Relaxed crystal structures

WBeB (Cmcm), relaxed in r2SCAN:
{"group": "Cmcm", "cell": {"a": 3.053, "b": 13.272, "c": 3.015}, "sites": [["W", "4c", 0, 0.4079, 0.25], ["Be", "4c", 0, 0.2054, 0.25], ["B", "4c", 0, 0.041, 0.25]]}

WBeB (Cmcm), relaxed in r2SCAN:
{"group": "Cmcm", "cell": {"a": 3.101, "b": 13.391, "c": 2.991}, "sites": [["W", "4c", 0, 0.4056, 0.25], ["Be", "4c", 0, 0.7506, 0.25], ["B", "4c", 0, 0.0378, 0.25]]}

WSiB (P63mc), relaxed in r2SCAN:
{"group": "P6_3mc", "cell": {"a": 3.185, "c": 8.233}, "sites": [["W", "2b", "1/3", "2/3", 0.25], ["Si", "2b", "1/3", "2/3", 0.9541], ["B", "2b", "1/3", "2/3", 0.5714]]}

WBeB (P-62m), relaxed in r2SCAN:
{"group": "P-62m", "cell": {"a": 5.605, "c": 3.132}, "sites": [["W", "3g", 0.5995, 0, 0.5], ["Be", "3f", 0.2484, 0, 0], ["B", "2c", "1/3", "2/3", 0], ["B", "1b", 0, 0, 0.5]]}

TaBeB (P-62m), relaxed in r2SCAN:
{"group": "P-62m", "cell": {"a": 5.756, "c": 3.214}, "sites": [["Ta", "3g", 0.6081, 0, 0.5], ["Be", "3f", 0.2449, 0, 0], ["B", "2c", "1/3", "2/3", 0], ["B", "1b", 0, 0, 0.5]]}

WCoBe (Cmcm), relaxed in r2SCAN:
{"group": "Cmcm", "cell": {"a": 4.561, "b": 7.929, "c": 7.465}, "sites": [["W", "8f", 0, 0.3319, 0.0627], ["Co", "8g", 0.2497, 0.5828, 0.25], ["Be", "4a", 0, 0, 0], ["Be", "4c", 0, 0.8313, 0.25]]}
